Relaxed point defects in Sr4BiO7 (P21)

Each is one defect in a periodic cell, named by the atoms that it adds and removes. Nearby atoms may have rearranged, and its site needn't be the most stable one. Unless it was free, the lattice is the bulk crystal's, which may come from another functional.

One O vacancy (Bi8O55Sr32, net moment 6 μB), relaxed in r2SCAN:
95
Lattice="0 -12.0938 0 5.5059 6.0469 9.053 -14.1406 -12.0938 0.0464" pbc="T T T"
O -1.673 -7.966 0.492
O -1.71 -1.929 0.538
O -8.781 -16.269 0.571
Sr -6.391 -15.094 0.638
O -8.831 -10.209 0.647
Sr -13.396 -21.196 0.707
Sr -13.414 -15.169 0.767
Sr -6.325 -8.8 0.841
Sr -10.622 -18.146 1.116
Sr -10.671 -12.132 1.232
Sr -3.627 -12.1 1.187
O -8.469 -7.349 1.25
Sr -3.789 -6.186 1.248
O -1.124 -10.811 1.306
O -1.22 -4.8 1.295
O -8.279 -13.425 1.366
O -3.937 -9.58 1.396
O -4.098 -3.572 1.445
O -11.098 -14.655 1.479
O -11.194 -20.588 1.558
Bi -2.031 -9.116 2.236
Bi -2.157 -3.136 2.228
Bi -9.171 -15.134 2.306
Bi -9.254 -9.011 2.316
O -5.595 -7.037 2.397
O -12.322 -12.646 2.971
O -5.248 -11.604 2.959
O -0.084 -8.51 2.992
O -7.243 -15.695 3.068
O -0.256 -2.723 3.084
O -10.127 -16.805 3.175
O -10.059 -10.709 3.238
O -7.39 -9.482 3.179
O -2.955 -13.571 3.261
O -2.776 -7.499 3.366
Sr -7.489 -6.21 3.425
Sr -0.579 -0.151 3.436
Sr -7.627 -12.025 3.484
Sr -0.689 -6.073 3.491
Sr -4.997 -8.995 3.792
Sr -4.946 -15.173 3.928
O -2.382 -10.349 3.867
O -2.63 -4.365 3.879
O -9.52 -13.942 4.012
Sr 2.179 -9.065 4.043
O -9.656 -7.803 4.023
Sr 2.15 -2.925 3.974
O 0.969 -4.914 5.046
O 0.914 1.181 5.041
O -6.024 -13.34 5.112
Sr -10.756 -12.037 5.126
Sr -3.699 -11.961 5.084
Sr -10.644 -17.957 5.246
O -6.013 -7.376 5.331
Sr -3.639 -6.084 5.279
Sr -7.981 -15.2 5.643
Sr -0.98 -9.105 5.558
Sr -0.988 -3.084 5.613
Sr -8.046 -9.13 5.695
O 1.371 -1.675 5.844
O -5.724 -10.438 5.923
O 1.433 -7.692 5.878
O -5.63 -4.452 5.861
O -8.377 -11.707 6.023
O -1.317 -6.592 6.047
O -1.363 -0.564 5.957
O -8.338 -17.727 6.1
O -10.382 -15.526 6.137
O 3.705 2.485 6.158
O -3.007 -9.928 6.719
Bi -6.485 -12.176 6.848
Bi 0.599 -6.034 6.827
O -3.005 -3.936 6.753
Bi 0.55 0.003 6.757
Bi -6.455 -6.134 6.924
O -4.59 -12.679 7.646
O 2.546 -5.563 7.629
O 2.49 0.46 7.561
O -0.278 -10.363 7.716
O -4.544 -6.622 7.734
O -7.37 -13.875 7.753
O -0.221 -4.312 7.77
Sr 2.082 -9.094 7.914
O -7.413 -7.788 7.883
Sr 2.09 -3.009 7.887
Sr -4.96 -9.116 7.957
Sr -4.925 -3.098 7.998
Sr -2.294 -11.995 8.261
Sr 4.763 -0.029 8.339
Sr 4.838 -6.097 8.414
Sr -2.242 -5.872 8.402
O 0.155 -1.123 8.452
O -6.929 -11.058 8.645
O 0.2 -7.156 8.593
O -6.839 -4.937 8.625
